Relaxed structures from a DFT study of gaseous RuOF3; name: trifluorooxoruthenium

They can include metastable forms and fragments. An ion may have rearranged or come apart. Learned potentials proposed many of the starting structures.

The cation of RuOF3 (3 F, 1 O and 1 Ru atoms, charge +1, triplet), relaxed in ωB97X-D3(BJ):
5
pbc="F F F"
Ru -0.127 -0.048 0.006
O -1.617 -0.615 0.098
F 0.517 0.639 1.508
F 0.117 1.26 -1.166
F 1.109 -1.236 -0.446

The anion of RuOF3 (3 F, 1 O and 1 Ru atoms, charge -1, singlet), relaxed in ωB97X-D3(BJ):
5
pbc="F F F"
Ru -0.282 -0.09 0.024
O -1.839 -0.586 0.154
F 0.683 0.706 1.493
F 0.28 1.26 -1.235
F 1.158 -1.29 -0.435
